Relaxed point defects in CuHoO2 (R-3m)

Each is one defect in a periodic cell, named by the atoms that it adds and removes. Nearby atoms may have rearranged, and its site needn't be the most stable one. Unless it was free, the lattice is the bulk crystal's, which may come from another functional.

One O vacancy (Cu16Ho16O31, charge +2), loosely relaxed in r2SCAN:
63
Lattice="6.9977 -4.0401 -5.667 0 8.0802 -5.667 6.9977 4.0401 5.667" pbc="T T T"
Ho 6.996 6.233 -8.236
O 6.996 2.098 -7.578
O 5.309 4.978 -7.543
O 8.692 4.989 -7.532
Cu 7.004 -2.82 -5.973
Cu 8.614 -1.064 -5.651
Cu 6.991 2.113 -5.74
Cu 5.279 4.922 -5.709
Cu 8.704 4.948 -5.697
Cu 12.156 4.962 -5.654
Cu 5.382 -1.067 -5.645
Cu 1.857 4.974 -5.643
O 6.994 2.02 -3.924
O 5.242 5.006 -3.894
O 8.754 5.014 -3.881
O 3.451 8.033 -3.881
O 10.526 8.032 -3.886
O 5.33 -1.037 -3.838
O 8.661 -1.041 -3.844
O 3.485 2.017 -3.843
O 10.519 2.02 -3.843
O 12.203 5.05 -3.838
O 1.791 5.059 -3.828
O 7.001 8.151 -3.825
Ho 5.237 1.039 -2.866
Ho 8.761 1.042 -2.882
Ho 5.287 7.063 -2.922
Ho 8.707 7.065 -2.899
Ho 3.528 3.999 -2.821
Ho 6.998 4.028 -2.83
Ho 10.469 3.997 -2.817
Ho 1.921 6.965 -2.674
Ho 12.084 6.967 -2.706
Ho 6.999 10.096 -2.658
O 3.516 -0.029 -1.85
O 10.47 -0.032 -1.854
O 7.004 0.113 -1.768
O 1.722 3.023 -1.795
O 5.264 3.002 -1.797
O 8.731 2.998 -1.8
O 12.276 3.028 -1.789
O 3.594 6.027 -1.783
O 10.426 6.032 -1.784
O 6.992 6.058 -1.849
O 5.182 9.035 -1.802
O 8.817 9.041 -1.792
Cu 3.48 -0.013 -0.031
Cu 10.473 -0.023 -0.036
Cu 7.013 0.158 0.041
Cu 5.307 2.947 0.023
Cu 8.677 2.929 0.019
Cu 3.585 6.095 0.024
Cu 6.991 6.063 -0.027
Cu 10.443 6.1 0.023
O 5.285 2.98 1.844
O 8.709 2.973 1.839
O 6.994 6.051 1.792
Ho 3.499 1.994 2.787
Ho 10.499 1.993 2.788
Ho 5.254 5.012 2.809
Ho 8.739 5.008 2.793
Ho 6.998 8.076 2.754
O 6.998 4.058 3.952

One O vacancy (Cu16Ho16O31, charge +1, atomic moments summing to 0.6 μB), loosely relaxed in r2SCAN:
63
Lattice="6.9977 -4.0401 -5.667 0 8.0802 -5.667 6.9977 4.0401 5.667" pbc="T T T"
O 6.997 2.106 -7.59
O 5.301 4.991 -7.535
O 8.699 4.997 -7.532
Cu 6.997 2.122 -5.754
Cu 3.447 2.103 -5.659
Cu 10.552 2.106 -5.657
Cu 1.813 4.967 -5.661
Cu 5.305 4.951 -5.702
Cu 8.692 4.96 -5.699
Cu 12.181 4.961 -5.664
Cu 7 -3.376 -5.588
Cu 5.437 -1.195 -5.634
Cu 8.561 -1.199 -5.633
O 6.996 2.024 -3.934
O 5.231 5.022 -3.882
O 8.763 5.025 -3.878
O 3.503 8.064 -3.876
O 6.998 8.134 -3.856
O 10.486 8.065 -3.877
O 5.268 -1.008 -3.827
O 8.727 -1.009 -3.826
O 3.475 2.039 -3.85
O 10.521 2.039 -3.848
O 1.779 5.03 -3.844
O 12.212 5.027 -3.848
Ho 5.237 1.038 -2.878
Ho 8.759 1.039 -2.881
Ho 6.998 4.032 -2.859
Ho 5.282 7.067 -2.893
Ho 8.713 7.069 -2.887
Ho 3.508 4.012 -2.793
Ho 10.486 4.013 -2.792
Ho 1.865 7.011 -2.795
Ho 12.13 7.01 -2.803
Ho 6.998 -1.901 -2.714
Ho 6.998 10.122 -2.717
O 3.515 -0.009 -1.838
O 10.481 -0.009 -1.838
O 6.999 0.07 -1.813
O 1.72 3.018 -1.782
O 5.271 3.021 -1.809
O 8.726 3.019 -1.809
O 12.277 3.019 -1.783
O 3.528 6.073 -1.805
O 6.996 6.054 -1.843
O 10.471 6.074 -1.807
O 5.214 9.052 -1.809
O 8.782 9.055 -1.806
Cu 3.488 -0.007 -0.023
Cu 10.504 -0.002 -0.023
Cu 7.005 0.11 0
Cu 5.326 3.014 0.01
Cu 8.675 3.005 0.009
Cu 6.994 6.057 -0.022
O 5.275 3.013 1.83
O 8.72 3.01 1.828
O 6.996 6.058 1.796
Ho 3.506 2.014 2.806
Ho 10.492 2.013 2.807
Ho 5.268 5.035 2.849
Ho 8.728 5.034 2.846
Ho 6.998 8.068 2.8
O 6.999 4.068 3.952

One Ho vacancy (Cu16Ho15O32, charge -3), loosely relaxed in r2SCAN:
63
Lattice="6.9977 -4.0401 -5.667 0 8.0802 -5.667 6.9977 4.0401 5.667" pbc="T T T"
O 6.998 4.04 -9.537
O 6.996 2.048 -7.535
O 5.273 5.034 -7.534
O 8.724 5.037 -7.533
Cu 5.242 -0.993 -5.668
Cu 8.752 -0.992 -5.667
Cu 6.995 1.872 -5.735
Cu 3.499 2.02 -5.669
Cu 1.76 5.033 -5.666
Cu 5.116 5.122 -5.735
Cu 8.879 5.124 -5.733
Cu 3.517 8.077 -5.667
O 6.996 1.709 -3.969
O 4.977 5.203 -3.97
O 9.015 5.204 -3.967
O 5.227 -1.022 -3.857
O 8.765 -1.021 -3.856
O 3.476 2.006 -3.868
O 10.519 2.005 -3.868
O 1.729 5.037 -3.854
O 12.265 5.037 -3.856
O 3.498 8.102 -3.857
O 6.997 8.108 -3.868
O 10.494 8.102 -3.858
Ho 6.996 -1.997 -2.873
Ho 1.769 7.058 -2.872
Ho 12.224 7.059 -2.874
Ho 1.772 1.023 -2.795
Ho 12.223 1.022 -2.797
Ho 5.29 1.081 -2.833
Ho 8.703 1.084 -2.835
Ho 3.583 4.038 -2.832
Ho 10.412 4.037 -2.834
Ho 5.291 6.995 -2.835
Ho 8.705 6.998 -2.835
Ho 6.998 10.072 -2.794
O 3.501 -0.025 -1.811
O 6.999 -0.03 -1.802
O 10.495 -0.024 -1.813
O 1.729 3.043 -1.81
O 12.266 3.041 -1.812
O 3.475 6.074 -1.802
O 10.52 6.073 -1.803
O 5.227 9.1 -1.811
O 8.769 9.1 -1.81
O 4.981 2.874 -1.699
O 9.017 2.873 -1.697
O 6.999 6.37 -1.7
Cu 6.998 0 -0.002
Cu 10.476 -0.002 -0.002
Cu 3.498 6.06 -0.001
Cu 5.237 9.073 0
Cu 5.119 2.952 0.067
Cu 8.878 2.952 0.069
Cu 6.999 6.211 0.066
O 5.272 3.042 1.867
O 8.722 3.044 1.868
O 6.998 6.03 1.865
Ho 3.499 2.02 2.832
Ho 10.497 2.018 2.832
Ho 6.997 8.078 2.832
O 6.997 4.039 3.866
Cu 6.998 4.04 5.665

One Ho vacancy (Cu16Ho15O32, charge -2, atomic moments summing to 1 μB), loosely relaxed in r2SCAN:
63
Lattice="6.9977 -4.0401 -5.667 0 8.0802 -5.667 6.9977 4.0401 5.667" pbc="T T T"
O 6.998 4.038 -9.536
O 6.997 2.043 -7.528
O 5.272 5.036 -7.533
O 8.726 5.039 -7.531
Cu 5.239 -0.992 -5.668
Cu 6.994 1.861 -5.733
Cu 3.499 2.018 -5.665
Cu 1.76 5.03 -5.667
Cu 5.11 5.124 -5.739
Cu 8.886 5.128 -5.736
Cu 3.522 8.076 -5.667
Cu 13.992 8.079 -5.666
O 6.996 1.707 -3.975
O 4.976 5.206 -3.98
O 9.022 5.209 -3.976
O 5.227 -1.02 -3.859
O 8.767 -1.018 -3.863
O 3.475 2.006 -3.864
O 10.52 2.005 -3.867
O 1.729 5.036 -3.857
O 12.264 5.035 -3.861
O 3.499 8.103 -3.859
O 6.996 8.11 -3.867
O 10.494 8.103 -3.86
Ho 6.999 -1.998 -2.879
Ho 1.77 7.058 -2.873
Ho 12.224 7.055 -2.877
Ho 1.769 1.017 -2.792
Ho 12.224 1.02 -2.793
Ho 5.289 1.079 -2.831
Ho 8.706 1.081 -2.834
Ho 3.583 4.042 -2.832
Ho 10.412 4.04 -2.835
Ho 13.992 4.041 -2.835
Ho 5.286 6.996 -2.834
Ho 8.708 6.996 -2.837
Ho 6.998 10.078 -2.789
O 3.502 -0.026 -1.809
O 7 -0.032 -1.798
O 10.494 -0.024 -1.81
O 1.729 3.043 -1.813
O 12.266 3.042 -1.81
O 3.474 6.075 -1.799
O 10.52 6.072 -1.798
O 5.226 9.098 -1.811
O 8.769 9.097 -1.809
O 4.977 2.871 -1.693
O 9.022 2.869 -1.691
O 6.997 6.372 -1.694
Cu 6.999 0 0.001
Cu 10.473 -0.001 -0.001
Cu 1.756 3.05 -0.004
Cu 3.499 6.061 0
Cu 5.236 9.07 -0.002
Cu 8.887 2.949 0.068
Cu 5.117 2.954 0.066
Cu 6.996 6.222 0.065
O 5.269 3.04 1.861
O 8.723 3.04 1.863
O 6.997 6.036 1.86
Ho 3.497 2.02 2.832
Ho 10.495 2.019 2.831
O 6.995 4.041 3.871

One Cu vacancy (Cu15Ho16O32, charge -1), loosely relaxed in r2SCAN:
63
Lattice="6.9977 -4.0401 -5.667 0 8.0802 -5.667 6.9977 4.0401 5.667" pbc="T T T"
O 6.993 4.039 -9.462
Ho 5.294 3.056 -8.552
Ho 8.698 3.056 -8.555
Ho 6.996 6.007 -8.555
O 6.999 1.996 -7.474
O 5.229 5.063 -7.475
O 8.767 5.062 -7.478
Cu 3.502 2.022 -5.666
Cu 6.998 1.999 -5.666
Cu 10.495 2.021 -5.666
Cu 5.231 5.06 -5.667
Cu 8.764 5.06 -5.668
Cu 6.998 8.079 -5.666
O 5.241 -1.002 -3.861
O 8.754 -1.004 -3.86
O 3.504 2.023 -3.853
O 6.998 2.027 -3.855
O 10.495 2.021 -3.851
O 1.753 5.041 -3.861
O 5.254 5.048 -3.855
O 8.741 5.048 -3.856
O 12.242 5.039 -3.859
O 3.506 8.083 -3.859
O 6.997 8.079 -3.851
O 10.485 8.084 -3.859
Ho 3.502 -2.019 -2.835
Ho 5.253 1.007 -2.834
Ho 8.745 1.007 -2.833
Ho 0.001 4.043 -2.834
Ho 3.499 4.045 -2.835
Ho 6.998 4.04 -2.835
Ho 10.496 4.044 -2.834
Ho 5.245 7.071 -2.834
Ho 8.75 7.07 -2.834
O 3.513 -0.002 -1.81
O 6.999 -0.004 -1.812
O 10.489 -0.002 -1.81
O 1.755 3.043 -1.811
O 5.253 3.033 -1.816
O 8.744 3.033 -1.813
O 12.243 3.041 -1.813
O 3.496 6.063 -1.812
O 6.999 6.056 -1.814
O 10.498 6.062 -1.813
O 5.242 9.084 -1.81
O 8.756 9.083 -1.812
Cu 3.583 -0.001 0
Cu 10.416 0 -0.001
Cu 5.229 3.019 -0.003
Cu 8.766 3.019 -0.001
Cu 1.791 3.102 -0.001
Cu 12.205 3.102 -0.003
Cu 6.998 6.083 -0.002
Cu 5.207 9.021 -0.001
Cu 8.788 9.02 -0.003
O 5.228 3.019 1.806
O 8.769 3.018 1.808
O 6.998 6.086 1.807
Ho 3.5 2.021 2.833
Ho 6.997 2.073 2.884
Ho 5.296 5.023 2.883
Ho 8.708 5.028 2.881
O 7.006 4.044 3.788

One interstitial O atom (Cu16Ho16O33, charge -2), loosely relaxed in r2SCAN:
65
Lattice="6.9977 -4.0401 -5.667 0 8.0802 -5.667 6.9977 4.0401 5.667" pbc="T T T"
Cu 7.052 4.071 -11.237
O 7.006 4.045 -9.43
Ho 5.244 3.029 -8.478
Ho 8.766 3.023 -8.406
Ho 7.002 6.08 -8.408
O 6.96 1.959 -7.49
O 5.181 5.047 -7.489
O 8.818 5.092 -7.536
Cu 8.687 -0.971 -5.672
Cu 5.406 -0.905 -5.67
Cu 6.987 1.82 -5.671
Cu 1.919 5.143 -5.671
Cu 5.081 5.14 -5.67
Cu 8.896 5.137 -5.72
Cu 12.093 5.139 -5.722
Cu 10.497 7.907 -5.728
Cu 3.501 7.992 -5.672
Cu 3.502 2.017 -5.629
Cu 10.496 1.959 -5.571
Cu 6.945 8.109 -5.569
O 5.297 -0.98 -3.852
O 6.996 1.961 -3.855
O 1.795 5.081 -3.854
O 5.202 5.081 -3.853
O 8.797 5.079 -3.9
O 12.194 5.078 -3.902
O 10.496 8.021 -3.907
O 8.553 -0.898 -3.809
O 3.498 2.016 -3.812
O 10.493 2.008 -3.764
O 3.498 7.852 -3.809
O 6.985 8.084 -3.762
Ho 6.988 4.028 -2.939
Ho 10.496 4.042 -2.808
Ho 8.752 7.07 -2.811
Ho 1.761 1.021 -2.737
Ho 5.236 1.02 -2.737
Ho 8.729 0.998 -2.742
Ho 12.261 0.998 -2.744
Ho 3.498 4.024 -2.747
Ho 5.228 7.064 -2.737
Ho 6.99 10.119 -2.739
O 3.498 -0.093 -1.872
O 10.494 -0.083 -1.876
O 1.673 3.076 -1.872
O 5.323 3.078 -1.872
O 5.173 9.132 -1.869
O 8.717 3.088 -1.816
O 12.277 3.088 -1.821
O 7.036 6.001 -1.822
O 10.497 6.059 -1.778
O 8.814 9.089 -1.822
O 6.963 0.02 -1.705
O 3.499 6.015 -1.707
Cu 5.301 3.075 -0.005
Cu 8.587 3.136 0.002
Cu 7.006 5.864 -0.004
O 3.497 2.012 0.198
O 8.695 3.059 1.819
O 6.996 6.001 1.812
O 5.441 3.143 1.857
Ho 3.498 2.015 2.343
Ho 10.497 2.029 2.725
Ho 7.008 8.07 2.727
O 7.034 4.062 3.962

One interstitial O atom (Cu16Ho16O33, charge -1, atomic moments summing to 1 μB), relaxed in r2SCAN:
65
Lattice="6.9977 -4.0401 -5.667 0 8.0802 -5.667 6.9977 4.0401 5.667" pbc="T T T"
O 7 4.062 -9.442
Ho 8.768 3.032 -8.452
Ho 6.996 6.065 -8.36
O 6.977 1.968 -7.507
O 5.189 5.017 -7.457
O 8.832 5.086 -7.525
Cu 8.671 -1.073 -5.667
Cu 5.363 -0.997 -5.656
Cu 7.01 1.906 -5.693
Cu 8.887 5.104 -5.708
Cu 12.106 5.106 -5.711
Cu 10.502 7.943 -5.725
Cu 7.035 -3.979 -5.583
Cu 3.485 2.043 -5.632
Cu 10.487 2.092 -5.572
Cu 1.877 5.047 -5.642
Cu 5.123 5.048 -5.64
Cu 6.951 8.134 -5.588
O 7.026 1.974 -3.882
O 8.802 5.065 -3.89
O 12.189 5.064 -3.893
O 10.496 8.047 -3.904
O 5.29 -1.035 -3.843
O 8.539 -0.929 -3.82
O 10.491 2.025 -3.764
O 3.493 2.055 -3.816
O 1.814 5.045 -3.825
O 5.18 5.045 -3.823
O 3.5 7.929 -3.848
O 6.986 8.102 -3.779
Ho 7.001 4.038 -2.952
Ho 5.246 1.003 -2.841
Ho 12.258 0.997 -2.752
Ho 10.496 4.047 -2.779
Ho 5.226 7.07 -2.78
Ho 8.75 7.067 -2.839
Ho 12.239 7.064 -2.833
Ho 8.732 0.995 -2.747
Ho 3.497 4.019 -2.669
Ho 6.997 10.105 -2.694
O 10.496 -0.087 -1.876
O 3.5 -0.034 -1.881
O 1.638 3.027 -1.853
O 5.357 3.029 -1.857
O 5.162 9.126 -1.861
O 8.707 3.07 -1.802
O 12.288 3.07 -1.805
O 7.021 6.011 -1.836
O 10.492 6.072 -1.782
O 8.804 9.059 -1.792
O 6.95 0.038 -1.727
O 3.496 6.06 -1.711
Cu 3.503 0.004 -0.029
Cu 5.323 2.972 -0.003
Cu 8.637 3.042 0.013
Cu 7.001 5.949 -0.023
O 3.505 2.26 0.202
O 8.703 3.005 1.827
O 5.459 3.115 1.842
O 6.972 6.014 1.788
Ho 3.5 2.044 2.431
Ho 6.995 8.078 2.713
Ho 10.497 2.019 2.795
Ho 8.747 5.04 2.836
O 7.041 4.078 3.945

One interstitial Ho atom (Cu16Ho17O32, charge +3), loosely relaxed in r2SCAN:
65
Lattice="6.9977 -4.0401 -5.667 0 8.0802 -5.667 6.9977 4.0401 5.667" pbc="T T T"
O 7.19 4.15 -9.764
Ho 6.988 -0.022 -8.412
Ho 8.75 3.009 -8.436
Ho 3.474 6.062 -8.416
Ho 6.978 6.072 -8.435
Ho 10.518 6.071 -8.434
O 6.99 2.059 -7.46
O 5.276 5.023 -7.46
O 8.748 5.051 -7.467
Cu 8.763 -0.13 -5.703
Cu 10.408 1.926 -5.652
Cu 3.52 2.035 -5.687
Cu 4.263 7.626 -5.718
Cu 13.24 7.629 -5.712
Cu 6.866 8.051 -5.651
Cu 5.188 -0.979 -5.583
Cu 7.094 1.924 -5.649
Cu 1.747 4.985 -5.583
Cu 8.746 5.052 -5.649
Cu 5.209 5.177 -5.649
Cu 12.289 5.177 -5.648
Cu 10.63 8.053 -5.648
O 8.75 -1.229 -4.094
O 3.306 8.191 -4.105
O 3.558 2.055 -3.871
O 5.196 -0.983 -3.758
O 6.962 1.992 -3.84
O 10.53 1.994 -3.842
O 1.745 4.994 -3.758
O 5.205 5.034 -3.841
O 12.291 5.038 -3.838
O 8.744 5.05 -3.838
O 6.99 8.125 -3.842
O 10.507 8.127 -3.838
Ho 5.235 1.031 -2.752
Ho 8.747 1.034 -2.847
Ho 3.507 4.018 -2.751
Ho 6.994 4.037 -2.819
Ho 10.499 4.041 -2.821
Ho 5.27 7.059 -2.849
Ho 8.748 7.074 -2.823
Ho 12.229 7.062 -2.846
Ho 7.022 10.101 -2.75
Ho 12.258 1.032 -2.749
O 7.034 -0.007 -1.796
O 10.459 -0.008 -1.793
O 8.746 2.993 -1.833
O 3.512 6.097 -1.797
O 6.965 6.078 -1.833
O 10.529 6.08 -1.834
O 5.223 9.061 -1.793
O 5.263 3.04 -1.734
O 12.225 3.04 -1.734
O 8.745 9.068 -1.734
O 3.289 0.121 -1.649
O 1.752 2.792 -1.646
Ho 1.753 1.009 0.003
Cu 8.75 3.004 -0.019
Cu 6.977 6.077 -0.019
Cu 5.304 3.063 0.085
O 8.746 2.958 1.797
O 6.935 6.096 1.798
O 5.297 3.06 1.911
Ho 8.746 5.052 2.452
O 7.209 4.16 4.018

One interstitial Ho atom (Cu16Ho17O32, charge +2, atomic moments summing to 0.7 μB), loosely relaxed in r2SCAN:
65
Lattice="6.9977 -4.0401 -5.667 0 8.0802 -5.667 6.9977 4.0401 5.667" pbc="T T T"
O 7.228 4.177 -9.784
Ho 6.978 -0.021 -8.421
Ho 8.748 3.021 -8.438
Ho 3.481 6.06 -8.365
Ho 6.98 6.075 -8.438
Ho 10.516 6.075 -8.436
O 6.973 2.068 -7.479
O 5.3 4.981 -7.491
O 8.748 5.06 -7.457
Cu 8.752 -0.104 -5.741
Cu 7.072 1.923 -5.663
Cu 10.425 1.924 -5.663
Cu 3.593 2.034 -5.688
Cu 5.215 5.219 -5.667
Cu 12.284 5.218 -5.666
Cu 4.349 7.66 -5.72
Cu 13.151 7.656 -5.722
Cu 5.181 -0.993 -5.571
Cu 1.75 4.982 -5.567
Cu 8.748 5.059 -5.64
Cu 6.881 8.034 -5.642
Cu 10.618 8.035 -5.64
O 8.748 -1.199 -4.115
O 3.27 8.218 -4.117
O 3.583 2.045 -3.867
O 6.945 1.991 -3.849
O 10.546 1.994 -3.848
O 5.215 4.99 -3.846
O 8.743 5.044 -3.826
O 12.278 4.993 -3.844
O 7.044 8.143 -3.818
O 10.454 8.145 -3.816
O 5.183 -0.979 -3.745
O 1.747 4.995 -3.748
Ho 8.746 1.023 -2.877
Ho 5.267 7.064 -2.947
Ho 12.232 7.066 -2.947
Ho 3.517 4.019 -2.757
Ho 6.99 4.031 -2.807
Ho 10.502 4.034 -2.807
Ho 8.748 7.072 -2.786
Ho 5.239 1.014 -2.7
Ho 12.252 1.016 -2.699
Ho 7.017 10.099 -2.701
O 7.076 -0.008 -1.807
O 10.416 -0.007 -1.803
O 8.746 2.976 -1.819
O 3.525 6.106 -1.813
O 6.933 6.076 -1.838
O 10.563 6.079 -1.839
O 5.199 9.019 -1.824
O 1.751 2.812 -1.669
O 5.262 3.037 -1.718
O 12.228 3.038 -1.72
O 8.747 9.067 -1.708
O 3.259 0.149 -1.627
Ho 1.751 1.001 -0.002
Cu 8.752 2.96 0.001
Cu 6.911 6.072 -0.021
Cu 5.316 3.048 0.099
O 8.747 2.942 1.821
O 6.912 6.084 1.801
O 5.313 3.064 1.926
Ho 8.748 5.045 2.448
O 7.238 4.189 4.038

One interstitial Cu atom (Cu17Ho16O32, charge +1), loosely relaxed in r2SCAN:
65
Lattice="6.9977 -4.0401 -5.667 0 8.0802 -5.667 6.9977 4.0401 5.667" pbc="T T T"
O 7.043 4.067 -9.537
Ho 8.743 2.974 -8.367
Ho 6.948 6.086 -8.372
Ho 10.542 6.089 -8.367
O 6.965 2.001 -7.481
O 5.217 5.032 -7.48
O 8.744 5.049 -7.454
Cu 5.274 -1.023 -5.69
Cu 8.743 -0.818 -5.681
Cu 7.008 2.002 -5.67
Cu 1.752 5.079 -5.689
Cu 5.238 5.073 -5.669
Cu 3.684 7.978 -5.684
Cu 13.814 7.981 -5.687
Cu 6.971 8.076 -5.67
Cu 10.52 8.078 -5.668
Cu 8.746 5.048 -5.642
O 8.744 -1.066 -3.864
O 5.288 -1.031 -3.874
O 7.015 2.037 -3.864
O 10.481 2.036 -3.864
O 1.751 5.096 -3.872
O 5.269 5.057 -3.861
O 12.224 5.054 -3.864
O 3.445 8.108 -3.867
O 7.004 8.061 -3.862
O 10.487 8.059 -3.862
O 3.46 1.998 -3.847
O 8.744 5.049 -3.832
Ho 5.252 1.019 -2.896
Ho 3.507 4.035 -2.894
Ho 8.748 1.034 -2.837
Ho 7.001 4.041 -2.804
Ho 10.494 4.042 -2.806
Ho 5.27 7.061 -2.838
Ho 8.745 7.067 -2.806
Ho 12.223 7.057 -2.839
Ho 1.756 1.011 -2.727
O 3.57 -0.036 -1.819
O 6.998 0.032 -1.814
O 10.5 0.035 -1.812
O 5.235 3.022 -1.833
O 8.748 3.015 -1.802
O 12.266 3.022 -1.84
O 1.751 3.106 -1.817
O 3.527 6.043 -1.815
O 6.983 6.068 -1.801
O 10.508 6.068 -1.803
O 5.279 9.077 -1.815
O 8.751 9.111 -1.838
Cu 5.225 3.016 -0.017
Cu 8.75 3.055 0.009
Cu 3.487 6.044 -0.004
Cu 7.022 6.049 0.01
Cu 10.477 6.05 0.008
Cu 5.257 9.11 -0.004
Cu 1.752 0.997 0.851
O 5.211 3.008 1.801
O 8.751 3.083 1.821
O 7.046 6.037 1.822
Ho 7.007 2.017 2.771
Ho 10.493 2.018 2.771
Ho 5.249 5.059 2.77
Ho 6.993 8.078 2.77
O 6.935 4.005 3.845

O in place of one Ho atom (Cu16Ho15O33, charge -3), loosely relaxed in r2SCAN:
64
Lattice="6.9977 -4.0401 -5.667 0 8.0802 -5.667 6.9977 4.0401 5.667" pbc="T T T"
O 7.024 4.051 -9.54
Ho 10.51 6.065 -8.413
O 7.02 2.053 -7.59
O 5.301 5.051 -7.6
O 8.719 5.037 -7.522
Cu 7.026 1.754 -5.817
Cu 5.071 5.209 -5.824
Cu 5.256 -0.938 -5.701
Cu 1.798 5.029 -5.697
Cu 8.876 5.133 -5.728
Cu 3.533 8.083 -5.657
O 7.083 1.531 -4.072
O 4.883 5.366 -4.081
O 9.009 5.201 -3.965
O 5.251 -0.998 -3.893
O 3.463 1.992 -3.883
O 10.547 2.007 -3.872
O 12.269 5.049 -3.865
O 1.76 5.051 -3.89
O 7.016 8.129 -3.867
O 10.51 8.099 -3.863
O 8.827 -1.026 -3.839
O 3.518 8.152 -3.839
Ho 7.025 -1.978 -2.908
Ho 5.323 1.076 -2.918
Ho 3.6 4.067 -2.936
Ho 1.796 7.072 -2.892
Ho 12.245 7.068 -2.884
Ho 8.737 1.089 -2.815
Ho 12.257 1.052 -2.77
Ho 10.428 4.05 -2.849
Ho 5.31 7.018 -2.821
Ho 8.727 7.004 -2.847
Ho 7.043 10.089 -2.772
Ho 1.806 1.043 -2.731
O 5.623 3.242 -2.355
O 3.54 -0.048 -1.807
O 6.999 -0.012 -1.803
O 10.517 0.01 -1.797
O 1.733 3.091 -1.809
O 12.29 3.078 -1.838
O 3.493 6.054 -1.81
O 10.54 6.081 -1.813
O 5.273 9.097 -1.799
O 8.81 9.102 -1.835
O 9.052 2.89 -1.692
O 7.028 6.388 -1.697
O 4.534 2.624 -1.459
Cu 0.028 0.01 0.005
Cu 7.006 0.01 -0.002
Cu 10.483 0.014 0.004
Cu 1.78 3.069 0.011
Cu 3.513 6.048 -0.008
Cu 10.503 6.051 -0.014
Cu 5.26 9.071 0.002
Cu 8.895 2.984 0.072
Cu 7.022 6.209 0.067
Cu 4.951 2.866 0.244
O 8.734 3.081 1.87
O 7.032 6.019 1.866
O 5.308 3.061 1.963
Ho 10.517 2.035 2.79
Ho 7.021 8.085 2.787
O 7.023 4.055 3.883

O in place of one Ho atom (Cu16Ho15O33, charge -5), loosely relaxed in r2SCAN:
64
Lattice="6.9977 -4.0401 -5.667 0 8.0802 -5.667 6.9977 4.0401 5.667" pbc="T T T"
O 7.025 4.247 -9.564
Ho 7.015 6.081 -8.452
Ho 10.516 6.038 -8.402
O 7.017 2.076 -7.684
O 5.257 4.99 -7.58
O 8.747 4.978 -7.51
Cu 7.054 1.775 -5.897
Cu 5.109 5.182 -5.794
Cu 5.293 -0.92 -5.677
Cu 3.53 2.015 -5.703
Cu 10.485 2.022 -5.679
Cu 8.856 5.107 -5.714
Cu 8.779 -0.968 -5.648
O 7.074 1.565 -4.14
O 4.909 5.337 -4.049
O 5.28 -1.015 -3.869
O 3.467 2.018 -3.897
O 10.539 2.03 -3.873
O 8.992 5.185 -3.946
O 10.5 8.11 -3.934
O 3.513 8.168 -3.908
O 8.785 -1.038 -3.825
O 1.886 4.948 -3.846
O 12.144 4.944 -3.844
O 7.005 8.187 -3.842
Ho 1.757 7.056 -3.085
Ho 12.28 7.055 -3.088
Ho 5.314 1.075 -2.97
Ho 8.726 1.087 -2.877
Ho 3.606 4.081 -2.853
Ho 8.73 7.048 -2.862
Ho 12.288 1.055 -2.755
Ho 10.423 4.067 -2.786
Ho 5.291 7.063 -2.834
Ho 1.765 1.042 -2.746
Ho 7.028 10.1 -2.511
O 5.645 3.206 -2.295
O 3.536 -0.038 -1.856
O 10.497 0.018 -1.849
O 6.984 0.075 -1.789
O 1.712 3.074 -1.797
O 12.317 3.074 -1.814
O 3.468 6.107 -1.815
O 10.562 6.131 -1.836
O 5.143 9.023 -1.774
O 8.913 9.032 -1.821
O 7.023 6.403 -1.735
O 9.039 2.821 -1.646
O 4.568 2.56 -1.413
Cu 10.479 0.053 -0.056
Cu 3.529 0.012 -0.047
Cu 6.986 0.132 0.02
Cu 7.037 6.304 0.03
Cu 5.852 9.347 0.04
Cu 8.276 9.356 0.011
Cu 7.044 11.42 0.042
Cu 8.867 2.898 0.121
Cu 5.007 2.777 0.3
O 7.025 6.034 1.812
O 8.691 3.054 1.917
O 5.336 3.043 2.017
Ho 7.022 8.112 2.682
Ho 10.495 2.006 2.801
O 7.027 4.208 3.924

O in place of one Ho atom (Cu16Ho15O33, charge -2, atomic moments summing to 1 μB), loosely relaxed in r2SCAN:
64
Lattice="6.9977 -4.0401 -5.667 0 8.0802 -5.667 6.9977 4.0401 5.667" pbc="T T T"
O 7.027 4.05 -9.538
Ho 10.515 6.068 -8.42
O 7.02 2.055 -7.572
O 5.299 5.051 -7.586
O 8.722 5.037 -7.526
Cu 7.039 1.8 -5.798
Cu 5.082 5.212 -5.812
Cu 8.775 -0.969 -5.657
Cu 5.254 -0.939 -5.703
Cu 1.805 5.029 -5.702
Cu 8.873 5.128 -5.734
Cu 3.545 8.078 -5.656
O 7.08 1.566 -4.066
O 4.902 5.35 -4.077
O 9.012 5.203 -3.977
O 5.255 -0.998 -3.898
O 3.461 1.992 -3.885
O 10.546 2.008 -3.87
O 1.761 5.052 -3.896
O 12.272 5.05 -3.865
O 7.015 8.126 -3.869
O 10.511 8.1 -3.865
O 8.821 -1.021 -3.842
O 3.522 8.145 -3.84
Ho 7.025 -1.978 -2.906
Ho 5.314 1.068 -2.911
Ho 3.587 4.066 -2.927
Ho 10.427 4.053 -2.854
Ho 8.73 7.001 -2.853
Ho 1.801 7.068 -2.891
Ho 12.243 7.067 -2.89
Ho 12.254 1.046 -2.771
Ho 8.744 1.085 -2.81
Ho 5.311 7.021 -2.814
Ho 7.036 10.085 -2.77
Ho 1.803 1.037 -2.737
O 5.617 3.24 -2.343
O 3.538 -0.052 -1.806
O 6.998 -0.01 -1.806
O 10.516 0.009 -1.797
O 1.729 3.087 -1.807
O 12.29 3.079 -1.84
O 3.497 6.054 -1.808
O 10.542 6.082 -1.814
O 5.268 9.095 -1.797
O 8.814 9.101 -1.838
O 9.046 2.888 -1.687
O 7.03 6.384 -1.69
O 4.527 2.618 -1.466
Cu 0.031 0.009 0.007
Cu 7.002 0.009 -0.004
Cu 10.487 0.014 0.003
Cu 3.513 6.048 -0.005
Cu 10.499 6.051 -0.015
Cu 5.261 9.077 0.003
Cu 8.889 2.974 0.069
Cu 7.023 6.213 0.066
Cu 4.932 2.853 0.238
O 8.73 3.073 1.862
O 7.03 6.027 1.86
O 5.306 3.059 1.953
Ho 10.518 2.035 2.78
Ho 7.024 8.089 2.783
O 7.024 4.053 3.884
